Relaxed structures from a DFT study of the reaction Si-CH3 + H2O → Si-OH + CH4 of one molecule with one Si-CH3 bond in hydrogenated amorphous silicon carbonitride (SiCN:H) with 39% H (modelled as Si36N22C28H54)

They can include metastable forms, forms that only their symmetry keeps from distorting, and reference structures, such as a clean host or a free molecule. Many lattices were held, and may come from another functional. Learned potentials proposed many of the starting structures, and made any amorphous part.

A cell of the film with the gas or its products, at a minimum along the reaction's path (28 C, 56 H, 22 N, 1 O and 36 Si atoms), relaxed in r2SCAN+rVV10:
143
Lattice="11.2505 -0.0813 -0.3651 -0.0861 11.3931 0.3412 -0.3669 0.3356 11.7494" pbc="T T T"
Si 6.973 0.428 -0.072
H 9.197 2.853 0.014
C 9.464 3.918 0.047
Si 10.903 8.081 0.134
H 3.493 0.874 0.214
H 5.957 1.448 0.304
H 0.106 5.932 0.302
Si 3.944 6.36 0.351
Si 2.463 8.721 0.364
Si 5.365 9.035 0.383
H 9.19 9.637 0.449
N 9.406 8.68 0.702
Si 8.09 7.548 0.943
N 0.93 9.313 0.875
N 2.556 7.143 1.045
H 9.568 4.209 1.093
N -0.076 6.522 1.114
N 3.855 9.463 1.178
H 5.972 5.218 1.284
C 5.113 5.741 1.723
C 6.549 8.385 1.657
H 8.78 11.199 1.724
C 7.7 11.343 1.857
H 9.599 6.254 2.054
H 7.689 0.814 2.187
Si 1.289 6.739 2.153
H 4.536 4.989 2.28
N 8.668 6.606 2.295
Si 0.866 9.595 2.568
H 9.263 9.387 2.805
Si 7.041 9.836 2.777
H -0.125 10.664 2.795
Si 5.679 7.136 2.862
H 10.942 4.641 3.016
Si 3.883 9.356 2.953
N 0.483 8.004 3.127
H 1.954 1.164 3.282
N 2.076 5.723 3.275
H 4.097 3.03 3.388
N 2.343 9.972 3.401
H 5.221 11.399 3.398
H 9.633 1.091 3.562
H 9.336 4.221 3.597
N 4.156 7.71 3.606
C 5.375 10.324 3.581
H 1.711 4.858 3.67
C 8.578 9.26 3.663
C 10.401 4.232 3.871
Si 8.531 7.394 3.866
H 10.715 3.195 4.004
N 6.849 7.022 4.168
C 1.808 0.952 4.346
H 5.237 2.087 4.379
C 4.379 2.773 4.417
Si 3.007 6.652 4.445
C 9.301 0.684 4.522
H 0.807 1.316 4.602
H 6.012 4.943 4.59
H 8.243 0.946 4.656
H 5.407 10.193 4.672
Si 0.267 8.033 4.839
Si 1.747 10.545 4.943
Si 9.474 10.223 4.956
H 6.466 6.983 5.107
C 9.971 7.019 5.129
H 9.859 1.193 5.319
Si 2.938 2.025 5.31
Si 4.924 4.311 5.348
C 0.036 9.865 5.336
Si 10.477 5.239 5.441
N 1.855 7.536 5.409
N 1.855 3.328 5.568
N 3.597 5.456 5.576
H 0.95 2.97 5.868
H 8.235 4.564 6.125
Si 2.27 4.682 6.51
C 9.23 4.52 6.591
H 7.858 9.322 6.573
C 8.939 9.539 6.622
C 2.383 10.051 6.625
N 0.707 5.328 6.74
H 4.98 10.756 6.736
H 6.374 3.005 6.777
H 9.46 3.462 6.796
N 3.508 1.412 6.867
Si 9.845 7.895 6.852
C 5.546 3.699 7.012
Si 2.071 8.154 7.003
H 6.731 6.085 7.087
Si 0.578 10.056 7.158
Si 3.682 11.059 7.415
H 0.638 6.054 7.46
H 8.867 0.629 7.577
H 4.213 7.524 7.651
C 0.379 8.288 7.819
Si 4.178 2.739 7.857
H 6.353 8.425 7.97
Si 6.3 5.048 8.082
Si 9.262 10.622 8.106
C 2.99 4.199 8.153
Si 9.173 5.356 8.245
N 8.967 7.093 8.162
C 3.271 7.488 8.219
H 6.352 11.223 8.456
H 2.121 3.826 8.722
H 0.283 0.317 8.812
C -0.118 10.742 8.752
N 6.004 8.634 8.906
H 5.999 1.819 9.042
H 10.477 5.094 8.955
H 7.957 3.484 9.107
C 7.773 4.569 9.135
Si 3.549 5.749 9.083
N 3.767 10.51 9.062
N 5.287 5.872 9.218
C 4.941 1.913 9.319
H -0.145 3.589 9.313
O 0.174 2.678 9.442
Si 0.401 9.034 9.534
Si 6.567 10.192 9.5
Si 3.455 8.811 9.571
C 8.38 9.85 9.559
Si 8.81 7.999 9.686
Si 4.276 0.283 9.951
Si 5.881 7.307 10.034
H 4.908 2.613 10.165
N 10.48 8.198 10.194
H -0.082 2.453 10.347
H 2.41 1.738 10.425
N 1.923 9.004 10.383
H 8.897 10.338 10.393
H 7.593 1.427 10.773
C 2.93 5.467 10.838
Si 7.7 5.139 10.913
H 1.832 5.47 10.879
C 7.59 7.05 10.908
C 2.817 0.874 10.968
H 3.243 4.431 11.039
C 4.469 8.004 11.007
C 5.673 10.776 11.085
H 10.067 4.365 11.303
H 1.913 11.555 11.431
H 6.47 4.617 11.564

A cell of the film with the gas or its products, at a minimum along the reaction's path (28 C, 56 H, 22 N, 1 O and 36 Si atoms), relaxed in r2SCAN+rVV10:
143
Lattice="11.2505 -0.0813 -0.3651 -0.0861 11.3931 0.3412 -0.3669 0.3356 11.7494" pbc="T T T"
Si 6.929 0.411 -0.161
H 9.108 2.829 -0.027
C 9.383 3.892 -0.009
Si 10.857 8.058 0.042
H 3.439 0.849 0.144
H 5.91 1.429 0.214
H 0.044 5.894 0.227
Si 3.912 6.337 0.263
Si 2.42 8.688 0.274
Si 5.322 9.014 0.293
H 9.151 9.622 0.372
N 9.362 8.66 0.61
H 2.405 3.345 0.697
N 11.123 6.42 0.663
N 0.889 9.28 0.787
Si 8.047 7.528 0.851
H 9.47 4.196 1.034
N 2.514 7.105 0.957
N 3.809 9.433 1.086
H 5.948 5.213 1.186
O 2.167 3.213 1.624
C 5.084 5.72 1.633
C 6.507 8.366 1.567
H 8.736 11.188 1.633
C 7.656 11.326 1.767
H 9.549 6.227 1.965
H 7.642 0.797 2.097
H 2.322 4.076 2.058
Si 1.235 6.728 2.064
H 4.531 4.949 2.19
N 8.621 6.587 2.205
H 11.079 10.563 2.337
Si 0.821 9.577 2.477
H 9.221 9.37 2.717
Si 6.998 9.819 2.687
Si 5.643 7.117 2.773
H 10.864 4.605 2.9
Si 3.838 9.338 2.86
N 0.432 7.986 3.038
H 1.872 1.186 3.202
N 2.027 5.691 3.182
H 4.085 2.949 3.295
N 2.299 9.948 3.311
H 5.174 11.378 3.308
H 9.59 1.067 3.474
H 9.278 4.191 3.522
N 4.115 7.688 3.508
C 5.331 10.304 3.489
C 8.534 9.241 3.573
H 1.529 4.956 3.69
C 10.347 4.208 3.776
Si 8.488 7.376 3.777
H 10.667 3.171 3.902
N 6.806 7.006 4.081
C 1.756 0.933 4.262
H 5.214 2.049 4.34
C 4.355 2.735 4.337
C 9.253 0.661 4.434
Si 2.975 6.639 4.353
H 5.978 4.916 4.502
H 8.194 0.921 4.562
H 0.76 1.285 4.554
H 5.361 10.171 4.581
Si 0.221 8.015 4.751
Si 1.704 10.53 4.849
Si 9.43 10.201 4.869
H 6.424 6.956 5.02
C 9.926 6.998 5.038
H 9.807 1.173 5.231
Si 2.895 2.003 5.211
C -0.007 9.845 5.247
Si 4.886 4.283 5.253
Si 10.429 5.216 5.347
N 1.813 7.513 5.313
N 1.823 3.318 5.459
N 3.563 5.439 5.479
H 0.902 2.973 5.719
H 8.193 4.548 6.046
Si 2.23 4.667 6.407
C 9.191 4.495 6.505
H 7.816 9.297 6.487
C 8.897 9.513 6.535
C 2.341 10.03 6.533
N 0.667 5.31 6.632
H 6.319 2.978 6.693
H 9.418 3.434 6.693
H 4.934 10.751 6.653
N 3.447 1.396 6.785
Si 9.8 7.865 6.765
C 5.497 3.679 6.926
Si 2.028 8.133 6.909
H 6.695 6.061 6.988
Si 0.536 10.033 7.066
Si 3.631 11.044 7.329
H 0.591 6.014 7.371
H 8.829 0.604 7.492
H 4.172 7.509 7.559
C 0.337 8.267 7.726
Si 4.128 2.719 7.768
H 6.293 8.414 7.878
Si 6.267 5.027 7.988
Si 9.218 10.593 8.02
C 2.938 4.186 8.06
N 8.932 7.056 8.075
C 3.229 7.471 8.126
Si 9.161 5.312 8.173
H 6.311 11.206 8.37
H 2.053 3.843 8.623
H 0.251 0.278 8.748
C -0.16 10.716 8.665
N 5.951 8.619 8.817
H 5.947 1.798 8.949
H 10.451 5.026 8.878
H 7.905 3.458 9.025
C 7.732 4.544 9.044
Si 3.513 5.738 8.983
N 3.715 10.494 8.976
N 5.247 5.857 9.117
C 4.891 1.894 9.232
Si 0.36 9.001 9.444
Si 6.524 10.173 9.413
Si 3.415 8.792 9.48
C 8.336 9.821 9.469
Si 8.768 7.966 9.593
Si 4.229 0.264 9.867
Si 5.841 7.287 9.941
H 4.867 2.594 10.077
N 10.438 8.173 10.104
N 1.881 8.973 10.294
H 8.852 10.302 10.306
H 2.372 1.729 10.358
H 7.547 1.407 10.679
C 2.92 5.431 10.748
Si 7.648 5.111 10.823
H 1.823 5.371 10.801
C 7.546 7.028 10.816
C 2.772 0.854 10.893
H 3.315 4.416 10.916
C 4.428 7.98 10.918
C 5.627 10.756 10.998
H 10 4.306 11.268
H 1.861 11.542 11.348
H 6.397 4.606 11.451

A cell of the film with the gas or its products, at a minimum along the reaction's path (28 C, 56 H, 22 N, 1 O and 36 Si atoms), relaxed in r2SCAN+rVV10:
143
Lattice="11.2505 -0.0813 -0.3651 -0.0861 11.3931 0.3412 -0.3669 0.3356 11.7494" pbc="T T T"
Si 7.089 0.422 -0.191
Si 11.026 8.057 0.005
H 3.611 0.835 0.099
H 6.041 1.403 0.2
Si 4.059 6.362 0.213
Si 2.583 8.718 0.23
Si 5.489 9.031 0.247
H 0.068 5.832 0.257
H 9.308 9.617 0.288
N 9.527 8.668 0.563
N 1.048 9.303 0.74
Si 8.215 7.537 0.807
N 2.68 7.144 0.914
N 0.036 6.518 1.01
N 3.98 9.462 1.04
H 6.105 5.257 1.09
C 6.672 8.374 1.517
C 5.243 5.741 1.563
H 8.909 11.159 1.565
C 7.833 11.313 1.716
H 8.307 2.988 1.818
H 9.69 6.184 1.9
Si 1.412 6.728 2.018
H 7.839 0.773 2.058
H 6.541 2.892 2.063
H 4.701 4.955 2.108
N 8.782 6.59 2.153
Si 0.993 9.59 2.432
C 7.484 3.235 2.492
H 7.459 4.318 2.624
Si 7.17 9.817 2.639
Si 5.805 7.126 2.719
H 9.391 9.369 2.669
H 0.003 10.659 2.664
Si 4.011 9.352 2.816
N 0.619 8.003 2.995
N 2.215 5.718 3.137
H 2.064 1.163 3.153
H -0.11 4.695 3.245
H 4.212 3.02 3.264
N 2.473 9.974 3.265
H 5.361 11.392 3.259
H 9.707 1.084 3.444
H 9.514 4.271 3.417
C 5.508 10.316 3.443
H 7.648 2.754 3.459
H 1.851 4.853 3.534
N 4.286 7.705 3.469
C 8.704 9.242 3.526
C 10.564 4.235 3.724
Si 8.66 7.376 3.725
H 10.818 3.182 3.868
N 6.976 6.999 4.026
C 1.922 0.946 4.217
H 5.348 2.079 4.259
C 4.493 2.766 4.294
Si 3.135 6.649 4.309
C 9.41 0.657 4.407
H 0.918 1.302 4.476
H 6.118 4.953 4.47
H 5.538 10.186 4.535
H 8.351 0.895 4.573
Si 0.395 8.025 4.703
Si 9.6 10.201 4.822
Si 1.872 10.538 4.808
H 6.585 6.992 4.963
C 10.1 7.009 4.989
H 9.978 1.168 5.195
Si 3.049 2.022 5.181
Si 5.037 4.307 5.219
C 0.163 9.855 5.203
Si 10.608 5.231 5.297
N 1.983 7.531 5.274
N 1.974 3.33 5.431
N 3.716 5.455 5.449
H 1.05 2.99 5.687
H 8.348 4.593 5.957
C 9.34 4.512 6.427
Si 2.387 4.683 6.374
H 7.984 9.3 6.438
C 9.065 9.517 6.488
C 2.509 10.045 6.492
H 6.484 3 6.647
H 9.541 3.444 6.606
N 0.828 5.326 6.608
H 5.102 10.769 6.601
N 3.614 1.41 6.743
Si 9.972 7.872 6.717
C 5.658 3.696 6.883
Si 2.196 8.144 6.869
H 6.837 6.091 6.953
Si 0.703 10.045 7.023
Si 3.802 11.056 7.282
H 8.989 0.611 7.441
H 0.751 6.025 7.351
H 4.338 7.518 7.52
Si 4.293 2.734 7.728
C 0.505 8.281 7.684
H 6.481 8.415 7.832
Si 6.42 5.046 7.945
C 3.101 4.194 8.024
N 9.106 7.06 8.026
Si 9.383 10.601 7.968
Si 9.328 5.314 8.104
C 3.395 7.481 8.087
H 6.482 11.213 8.317
H 2.219 3.848 8.588
C 0.003 10.729 8.618
H 0.412 0.293 8.701
H 10.614 5 8.796
N 6.124 8.626 8.765
H 6.12 1.81 8.896
N 3.89 10.507 8.928
H 8.048 3.47 8.975
C 7.894 4.56 8.984
Si 3.667 5.746 8.954
N 5.407 5.858 9.095
C 5.066 1.907 9.186
Si 3.576 8.809 9.436
Si 0.523 9.015 9.403
C 8.505 9.83 9.418
Si 6.693 10.181 9.361
Si 8.941 7.976 9.542
Si 4.405 0.276 9.818
Si 5.997 7.304 9.896
H 5.044 2.606 10.033
N 10.604 8.183 10.062
N 2.046 9.001 10.249
H 2.555 1.753 10.322
H 9.024 10.312 10.253
H 7.694 1.48 10.675
Si 7.839 5.163 10.741
H 1.944 5.477 10.747
C 3.042 5.468 10.705
C 2.944 0.864 10.841
C 7.707 7.044 10.765
H 3.356 4.434 10.914
C 4.59 8.003 10.869
C 5.805 10.771 10.947
H 2.03 11.553 11.276
H 9.436 3.72 11.391
H 6.696 4.553 11.464
O 9.232 4.657 11.492

A cell of the film after the reaction, with the volatile product taken out (27 C, 52 H, 22 N, 1 O and 36 Si atoms), relaxed in r2SCAN+rVV10:
138
Lattice="11.2505 -0.0813 -0.3651 -0.0861 11.3931 0.3412 -0.3669 0.3356 11.7494" pbc="T T T"
Si 7.085 0.439 -0.201
Si 11.029 8.067 -0.014
H 3.6 0.84 0.096
H 6.044 1.429 0.187
Si 4.073 6.354 0.21
Si 2.589 8.712 0.223
Si 5.487 9.036 0.244
H 10.112 4.975 0.283
H 9.344 9.628 0.325
N 9.54 8.664 0.57
N 1.053 9.292 0.737
Si 8.208 7.553 0.803
N 0.081 6.478 0.927
N 2.683 7.134 0.905
N 3.976 9.459 1.039
H 6.109 5.222 1.135
C 6.67 8.387 1.521
C 5.247 5.737 1.578
H 8.894 11.201 1.577
C 7.816 11.342 1.722
H 9.682 6.194 1.961
Si 1.422 6.722 2.016
H 7.813 0.815 2.051
H 4.675 4.979 2.133
N 8.772 6.607 2.159
Si 0.98 9.571 2.429
Si 7.158 9.839 2.642
Si 5.804 7.132 2.722
H 9.38 9.384 2.669
H -0.015 10.636 2.655
Si 4.002 9.348 2.812
H 11.084 4.592 2.874
N 0.595 7.975 2.982
H 2.114 1.142 3.126
N 2.209 5.71 3.137
H 4.26 3.022 3.257
N 2.457 9.948 3.26
H 5.335 11.396 3.264
H 9.757 1.08 3.42
H 9.452 4.235 3.424
C 5.49 10.321 3.445
H 1.856 4.837 3.526
N 4.279 7.704 3.463
C 8.694 9.258 3.526
C 10.509 4.22 3.724
Si 8.645 7.395 3.735
H 10.781 3.173 3.875
N 6.965 7.023 4.036
C 1.953 0.942 4.19
H 5.389 2.084 4.264
C 4.529 2.767 4.29
Si 3.137 6.646 4.306
C 9.43 0.676 4.383
H 0.95 1.315 4.426
H 8.375 0.944 4.525
H 6.153 4.941 4.473
H 5.52 10.188 4.537
Si 0.388 8.019 4.699
Si 9.598 10.216 4.818
Si 1.871 10.535 4.8
H 6.575 7 4.973
C 10.089 7.013 4.989
H 9.996 1.185 5.174
Si 3.074 2.019 5.162
Si 5.061 4.309 5.224
C 0.16 9.856 5.192
Si 10.588 5.228 5.295
N 1.98 7.528 5.266
N 1.994 3.327 5.4
N 3.73 5.454 5.439
H 1.069 2.984 5.648
H 8.347 4.581 6
Si 2.393 4.678 6.355
H 7.982 9.316 6.436
C 9.346 4.517 6.455
C 9.064 9.531 6.485
C 2.507 10.044 6.484
H 9.562 3.453 6.641
N 0.827 5.315 6.577
H 5.101 10.758 6.601
N 3.623 1.41 6.731
H 6.491 2.994 6.658
Si 9.965 7.881 6.717
C 5.67 3.696 6.894
Si 2.193 8.143 6.863
H 6.863 6.075 6.968
Si 0.701 10.047 7.013
H 0.747 5.997 7.336
Si 3.801 11.056 7.278
H 8.995 0.626 7.43
H 4.337 7.518 7.513
Si 4.295 2.735 7.724
C 0.501 8.283 7.676
H 6.455 8.433 7.826
C 3.1 4.197 8.01
Si 6.442 5.038 7.967
N 9.096 7.077 8.027
Si 9.383 10.617 7.966
Si 9.338 5.33 8.128
C 3.395 7.482 8.081
H 6.471 11.227 8.319
H 2.219 3.851 8.576
C 0.005 10.737 8.608
H 0.418 0.3 8.689
H 10.637 5.053 8.81
N 6.113 8.639 8.765
H 6.108 1.822 8.917
Si 3.675 5.745 8.946
N 3.88 10.51 8.925
H 8.093 3.483 9.026
C 7.916 4.569 9.019
N 5.413 5.865 9.093
C 5.049 1.911 9.19
Si 3.577 8.809 9.431
Si 0.524 9.025 9.391
C 8.5 9.849 9.416
Si 6.686 10.194 9.362
Si 8.928 7.996 9.537
Si 4.393 0.279 9.819
Si 5.999 7.312 9.895
H 5.013 2.61 10.037
N 10.599 8.198 10.05
N 2.043 8.996 10.243
H 2.533 1.744 10.321
H 9.013 10.329 10.256
H 7.694 1.465 10.655
C 3.065 5.454 10.702
C 2.93 0.86 10.842
Si 7.87 5.179 10.777
H 1.968 5.425 10.751
C 7.698 7.072 10.765
H 3.41 4.428 10.902
C 4.589 8.004 10.869
C 5.794 10.778 10.948
H 2.019 11.548 11.286
H 6.715 4.576 11.488
O 9.24 4.656 11.515
H 0.032 6.324 11.833

A cell of the film after the gas was taken out (28 C, 54 H, 22 N and 36 Si atoms), relaxed in r2SCAN+rVV10:
140
Lattice="11.2505 -0.0813 -0.3651 -0.0861 11.3931 0.3412 -0.3669 0.3356 11.7494" pbc="T T T"
Si 6.976 0.43 -0.073
H 9.176 2.851 0.037
C 9.447 3.916 0.063
Si 10.904 8.079 0.134
H 3.494 0.873 0.22
H 5.958 1.449 0.302
H 0.096 5.923 0.308
Si 3.946 6.361 0.351
Si 2.464 8.721 0.363
Si 5.366 9.036 0.383
H 9.194 9.637 0.452
N 9.407 8.679 0.702
Si 8.091 7.548 0.942
N 0.931 9.311 0.875
N 2.558 7.143 1.044
H 9.544 4.215 1.107
N -0.077 6.521 1.116
N 3.855 9.464 1.176
H 5.974 5.22 1.285
C 5.115 5.742 1.723
C 6.55 8.387 1.657
H 8.782 11.202 1.721
C 7.702 11.345 1.855
H 9.597 6.253 2.054
H 7.691 0.816 2.185
Si 1.29 6.739 2.152
H 4.537 4.991 2.281
N 8.666 6.607 2.295
Si 0.866 9.595 2.567
H 9.265 9.389 2.806
Si 7.043 9.838 2.776
H -0.126 10.663 2.796
Si 5.681 7.139 2.862
H 10.939 4.642 3.011
Si 3.883 9.359 2.951
N 0.484 8.005 3.126
H 1.955 1.162 3.276
N 2.078 5.725 3.274
H 4.105 3.029 3.387
N 2.344 9.973 3.4
H 5.223 11.401 3.397
H 9.63 1.088 3.562
H 9.333 4.225 3.592
N 4.157 7.713 3.604
C 5.377 10.327 3.579
H 1.714 4.859 3.667
C 8.578 9.262 3.663
C 10.397 4.234 3.866
Si 8.531 7.396 3.866
H 10.708 3.195 3.996
N 6.849 7.025 4.168
C 1.81 0.953 4.341
H 5.244 2.089 4.381
C 4.385 2.773 4.417
Si 3.009 6.656 4.442
C 9.299 0.682 4.524
H 0.808 1.316 4.595
H 6.017 4.943 4.592
H 8.241 0.943 4.658
H 5.407 10.195 4.67
Si 0.267 8.033 4.839
Si 1.747 10.546 4.941
Si 9.474 10.221 4.958
H 6.466 6.986 5.108
C 9.971 7.02 5.128
H 9.857 1.193 5.319
Si 2.939 2.026 5.304
Si 4.927 4.313 5.348
C 0.037 9.866 5.336
Si 10.474 5.239 5.438
N 1.858 7.539 5.407
N 1.861 3.333 5.555
N 3.601 5.46 5.573
H 0.944 2.985 5.828
H 8.234 4.574 6.133
Si 2.27 4.688 6.499
C 9.232 4.519 6.592
H 7.859 9.319 6.575
C 8.94 9.535 6.624
C 2.385 10.053 6.624
N 0.708 5.33 6.727
H 4.98 10.766 6.736
H 6.366 3.004 6.78
H 9.455 3.457 6.782
N 3.5 1.416 6.868
Si 9.845 7.887 6.855
C 5.542 3.702 7.014
Si 2.072 8.154 7.002
H 6.732 6.087 7.084
Si 0.58 10.056 7.156
Si 3.681 11.062 7.415
H 0.633 6.034 7.466
H 8.868 0.626 7.581
H 4.215 7.527 7.651
C 0.381 8.291 7.817
Si 4.174 2.742 7.857
H 6.35 8.426 7.97
Si 6.307 5.05 8.082
Si 9.26 10.616 8.108
C 2.982 4.203 8.15
N 8.976 7.08 8.165
C 3.272 7.49 8.219
Si 9.202 5.335 8.26
H 6.355 11.223 8.456
H 2.099 3.856 8.715
H 0.292 0.304 8.835
C -0.118 10.741 8.753
N 6 8.636 8.905
H 5.995 1.823 9.039
H 10.493 5.051 8.962
H 7.949 3.481 9.113
C 7.774 4.567 9.135
Si 3.552 5.754 9.083
N 3.765 10.514 9.062
N 5.288 5.874 9.215
C 4.939 1.915 9.319
Si 0.403 9.027 9.535
Si 6.568 10.19 9.5
Si 3.457 8.813 9.57
C 8.381 9.844 9.559
Si 8.813 7.989 9.684
Si 4.278 0.284 9.952
Si 5.883 7.307 10.033
H 4.908 2.615 10.165
N 10.482 8.197 10.195
H 2.415 1.746 10.438
N 1.925 9.006 10.382
H 8.897 10.327 10.395
H 7.594 1.429 10.769
C 2.936 5.467 10.838
Si 7.696 5.134 10.913
H 1.838 5.466 10.881
C 7.59 7.049 10.907
C 2.818 0.873 10.973
H 3.256 4.434 11.041
C 4.471 8.005 11.007
C 5.674 10.777 11.085
H 10.052 4.345 11.321
H 1.912 11.559 11.436
H 6.454 4.623 11.554

A cell of the film with the gas or its products, at a minimum along the reaction's path (28 C, 56 H, 22 N, 1 O and 36 Si atoms), relaxed in r2SCAN+rVV10:
143
Lattice="11.2074 -0.1609 0 -0.1613 11.5685 -0.4409 -0.002 -0.445 11.0987" pbc="T T T"
C 1.054 7.935 -0.203
N 8.152 6.743 0.082
H 0.118 8.454 0.055
N 3.337 3.764 0.161
N 6.551 10.885 0.175
C 5.632 2.321 0.276
Si 4.659 6.788 0.337
Si 7.454 5.188 0.47
N 5.712 5.392 0.625
H 10.079 10.527 0.621
H 6.286 0.228 0.671
H 1.593 7.68 0.703
N 9.071 10.48 0.741
Si 2.872 10.964 0.778
H 8.537 7.241 0.885
Si 5.81 9.576 0.942
Si 4.88 3.924 1.006
H 5.9 1.743 1.171
N 3.208 1.128 1.26
H 0.652 11.2 1.353
N 4.304 10.164 1.6
H 0.389 2.121 1.825
H 3.082 8.027 1.75
C 3.716 7.152 1.881
C 1.435 10.673 1.908
N 7.075 9.022 1.972
H 1.141 9.62 1.999
C 8.102 4.615 2.126
H 3.084 6.286 2.103
H 9.197 4.556 2.158
Si 8.577 9.806 2.296
H 7.715 3.612 2.354
H 0.607 4.657 2.461
H 6.902 8.191 2.533
H 10.46 10.916 2.539
H 9.533 8.707 2.618
C 4.288 3.555 2.71
H 4.355 7.348 2.739
Si 3.504 1.858 2.87
H 7.768 5.282 2.931
H 3.567 4.34 2.969
H 5.772 1.173 3.254
Si 0.488 2.453 3.273
N 0.528 4.173 3.349
Si 4.488 10.657 3.272
H 5.073 3.582 3.466
C 4.819 0.895 3.724
H 1.311 7.153 3.685
Si 1.62 11.331 3.66
H 5.818 7.379 3.798
N 8.5 10.784 3.841
H 9.44 2.079 3.913
C 2.02 1.677 4.03
H 3.896 6.035 4.093
N 10.325 1.631 4.154
N 5.841 10.015 4.23
N 3 10.451 4.187
Si 10.247 -0.102 4.28
H 7.2 1.849 4.613
C 1.368 6.756 4.71
Si 0.578 5.049 4.839
H 9.46 5.663 4.813
N 0.255 11.077 4.766
H 5.186 4.635 4.861
Si 5.768 8.394 4.888
Si 7.148 11.018 4.949
Si 3.184 6.724 5.165
H 8.22 8.143 5.241
H 0.797 7.452 5.34
Si 5.032 1.216 5.54
C 6.89 1.301 5.513
C 10.064 5.067 5.51
H 9.598 4.079 5.594
C 4.065 8.314 5.711
Si 2.251 2.475 5.778
Si 3.433 10.109 5.82
N 1.581 4.09 5.887
C 7.353 7.892 5.87
H 7.346 4.503 5.971
H 7.306 6.798 5.968
Si 4.92 4.32 6.281
C 4.064 2.589 6.368
H 9.556 1.848 6.49
H 10.014 5.546 6.495
N 4.712 -0.152 6.647
H 0.213 2.103 6.815
C 6.75 4.096 6.799
C 3.713 5.744 6.777
C 7.325 10.596 6.841
Si 0.771 -0.19 6.918
Si 7.267 2.29 7.047
C 1.166 1.613 7.062
C 2.093 10.36 7.09
H 1.649 9.373 7.25
Si 2.098 4.957 7.306
Si 4.222 7.444 7.337
C 9.016 1.812 7.444
H 10.179 9.65 7.381
Si 7.223 8.804 7.493
H 1.129 6.063 7.552
C 10.367 10.718 7.576
H 7.028 4.685 7.681
Si 5.887 -0.228 7.94
N 5.702 8.074 7.969
Si 8.871 0.062 8.15
Si 4.484 2.219 8.198
H 9.554 2.427 8.175
C 6.183 1.542 8.385
H 10.811 10.735 8.588
N 2.045 3.91 8.713
N 3.296 8.063 8.719
H 0.726 8.707 8.68
Si 2.988 10.97 8.697
Si 1.61 2.203 8.754
N 4.672 3.8 8.876
O 9.914 5.816 8.889
C 4.802 10.537 8.911
H 10.687 5.242 8.976
H 6.947 6.167 9.081
H 5.591 4.053 9.225
H 9.145 8.496 9.151
C 3.166 1.266 9.274
H 8.022 3.99 9.294
Si 4.833 8.728 9.303
C 8.076 8.751 9.251
H 3.311 6.559 9.585
Si 1.864 8.559 9.611
H 0.494 1.998 9.724
Si 3.321 4.266 9.836
H 9.514 5.881 9.782
C 8.4 0.384 9.987
Si 7.217 7.26 10.048
Si 7.013 1.8 10.057
H 5.184 -0.411 10.223
N 2.406 10.123 10.211
C 7.939 3.466 10.255
N 3.465 5.855 10.31
H 9.307 0.851 10.413
H 0.769 6.556 10.402
H 8.988 3.223 10.499
Si 8.037 10.312 10.451
C 5.546 7.835 10.777
Si 3.733 1.633 11.011
